Relaxed crystal structures

Li6VCl8 (Fm-3m), relaxed in r2SCAN+U:
{"group": "Fm-3m", "cell": {"a": 10.261}, "sites": [["Li", "24d", 0, 0.25, 0.25], ["V", "4a", 0, 0, 0], ["Cl", "8c", 0.25, 0.25, 0.25], ["Cl", "24e", 0.2429, 0, 0]]}

Mn2OCl2 (Fddd), relaxed in r2SCAN+U:
{"group": "Fddd", "origin": 2, "cell": {"a": 6.386, "b": 11.115, "c": 10.31}, "sites": [["Mn", "16c", 0, 0, 0], ["O", "8a", 0.125, 0.125, 0.125], ["Cl", "16g", 0.125, 0.125, 0.445]]}

VOCl2 (Imm2), relaxed in r2SCAN+U:
{"group": "Imm2", "cell": {"a": 3.415, "b": 12.343, "c": 3.749}, "sites": [["V", "2a", 0, 0, 0.08], ["O", "2a", 0, 0, 0.5113], ["Cl", "4d", 0, 0.3666, 0.5039]]}

VOCl2 (Ama2), relaxed in r2SCAN+U:
{"group": "Ama2", "cell": {"a": 12.147, "b": 5.116, "c": 5.116}, "sites": [["V", "4b", 0.25, 0.0251, 0.035], ["O", "4b", 0.25, 0.251, 0.2609], ["Cl", "8c", 0.1184, 0.7467, 0.2567]]}

Cs2CrVCl6 (P42/mcm), relaxed in r2SCAN+U:
{"group": "P4_2/mcm", "cell": {"a": 7.198, "c": 10.164}, "sites": [["Cs", "4e", 0, 0.5, 0.25], ["Cr", "2a", 0, 0, 0], ["V", "2c", 0.5, 0.5, 0], ["Cl", "2b", 0, 0, 0.25], ["Cl", "2d", 0.5, 0.5, 0.25], ["Cl", "4i", 0.2579, 0.2579, 0], ["Cl", "4j", 0.2412, 0.2412, 0.5]]}

VCl2 (C2/c), relaxed in r2SCAN+U:
{"group": "C2/c", "cell": {"a": 7.106, "b": 12.412, "c": 5.968, "beta": 94.48}, "sites": [["V", "4a", 0, 0, 0], ["V", "4c", 0.25, 0.25, 0], ["Cl", "4e", 0, 0.165, 0.25], ["Cl", "4e", 0, 0.6718, 0.25], ["Cl", "8f", 0.2435, 0.9228, 0.2795]]}

VClF (I41md), relaxed in r2SCAN+U:
{"group": "I4_1md", "cell": {"a": 6.867, "c": 9.484}, "sites": [["V", "8b", 0, 0.239, 0], ["F", "8b", 0, 0.3054, 0.2246], ["Cl", "8b", 0, 0.2484, 0.7412]]}

CrVCl4 (C2/c), relaxed in PBE+U:
{"group": "C2/c", "cell": {"a": 10.131, "b": 10.295, "c": 7.395, "beta": 129.96}, "sites": [["Cr", "4c", 0.25, 0.25, 0], ["V", "4a", 0, 0, 0], ["Cl", "8f", 0.0175, 0.2428, 0.0103], ["Cl", "8f", 0.2239, 0.0125, 0.9479]]}

HgVCl4 (Imma), relaxed in PBE+U:
{"group": "Imma", "cell": {"a": 8.034, "b": 7.354, "c": 11.101}, "sites": [["V", "4a", 0, 0, 0], ["Hg", "4d", 0.25, 0.25, 0.75], ["Cl", "8h", 0, 0.9994, 0.2259], ["Cl", "8i", 0.2156, 0.25, -0.004]]}

SnVCl4 (I212121), relaxed in PBE+U:
{"group": "I2_12_12_1", "cell": {"a": 7.41, "b": 8.792, "c": 11.253}, "sites": [["Sn", "4a", 0.0115, 0, 0.25], ["V", "4b", 0.25, 0.2589, 0], ["Cl", "8d", 0.0077, 0.0523, 0.9974], ["Cl", "8d", 0.2484, 0.2786, 0.2263]]}

GeVCl4 (I212121), relaxed in r2SCAN+U:
{"group": "I2_12_12_1", "cell": {"a": 7.246, "b": 8.275, "c": 10.542}, "sites": [["Ge", "4a", 0.0126, 0, 0.25], ["V", "4b", 0.25, 0.7584, 0], ["Cl", "8d", 0.0061, 0.4597, 0.5033], ["Cl", "8d", 0.2459, 0.2114, 0.2601]]}

GeVBr2Cl2 (I212121), relaxed in r2SCAN+U:
{"group": "I2_12_12_1", "cell": {"a": 7.414, "b": 8.47, "c": 10.673}, "sites": [["Ge", "4a", 0.0086, 0, 0.25], ["V", "4b", 0.25, 0.7559, 0], ["Cl", "8d", 0.0045, 0.4519, 0.4989], ["Br", "8d", 0.2556, 0.222, 0.2489]]}
